Relaxed structures: F-43m SiC(110) on F-43m AlP(110)

3 cells of SiC(110) on 2 of AlP(110), with [1-1-2] along [001]; the film is strained by +2.5% and +2.5% in the plane and −0.6% along its normal. The learned potential PET-MAD placed the film on the substrate, for up to three pairs of terminations. DFT then relaxed up to 6 Å on each side of the interface, with the rest of the substrate held and the rest of the film rigid, and the same atoms of each slab alone.

The strained slab of F-43m SiC(110) alone (36 C and 36 Si atoms), relaxed in r2SCAN+rVV10:
72
Lattice="0 5.4636 0 -7.7267 0 0 0 0 30.24" pbc="T T F"
C -7.342 0.206 6.765
C -2.192 2.026 6.765
C -4.767 3.848 6.765
Si -0.426 1.791 6.963
Si -3.001 3.613 6.964
Si -5.577 5.434 6.964
C -4.787 1.089 8.213
Si -2.879 1.053 8.183
C -7.362 2.91 8.213
Si -5.455 2.875 8.183
C -2.211 4.731 8.214
Si -0.304 4.696 8.183
C -7.389 0.138 9.768
Si -5.463 0.132 9.779
C -2.238 1.96 9.769
Si -0.312 1.952 9.779
C -4.814 3.782 9.769
Si -2.887 3.774 9.779
C -4.806 1.06 11.296
Si -2.88 1.052 11.294
C -7.381 2.881 11.296
Si -5.455 2.874 11.293
C -2.23 4.703 11.296
Si -0.304 4.695 11.293
C -7.383 0.147 12.827
Si -5.458 0.138 12.827
C -2.232 1.968 12.827
Si -0.307 1.96 12.827
C -4.808 3.789 12.827
Si -2.882 3.781 12.827
Si -2.882 1.049 14.356
C -4.808 1.057 14.356
C -7.383 2.879 14.356
Si -5.458 2.87 14.356
C -2.232 4.7 14.356
Si -0.307 4.691 14.356
C -7.383 0.147 15.884
Si -5.458 0.138 15.884
C -2.232 1.968 15.884
Si -0.307 1.96 15.884
C -4.808 3.789 15.884
Si -2.882 3.781 15.884
Si -2.882 1.049 17.413
C -4.808 1.057 17.413
C -7.383 2.879 17.413
Si -5.458 2.87 17.413
C -2.232 4.7 17.413
Si -0.307 4.691 17.413
Si -5.457 0.141 18.94
C -7.382 0.151 18.94
C -2.23 1.973 18.94
Si -0.306 1.963 18.94
C -4.806 3.794 18.94
Si -2.882 3.784 18.94
Si -2.885 1.047 20.445
Si -5.461 2.869 20.445
Si -0.31 4.69 20.445
C -4.812 1.055 20.468
C -7.387 2.876 20.468
C -2.236 4.697 20.468
Si -5.458 0.139 22.044
C -7.364 0.176 22.019
C -2.213 1.997 22.019
Si -0.307 1.96 22.044
C -4.788 3.818 22.019
Si -2.883 3.781 22.044
Si -3.014 0.865 23.25
Si -5.589 2.686 23.25
Si -0.438 4.508 23.25
C -4.765 1.118 23.46
C -7.341 2.939 23.46
C -2.189 4.76 23.46
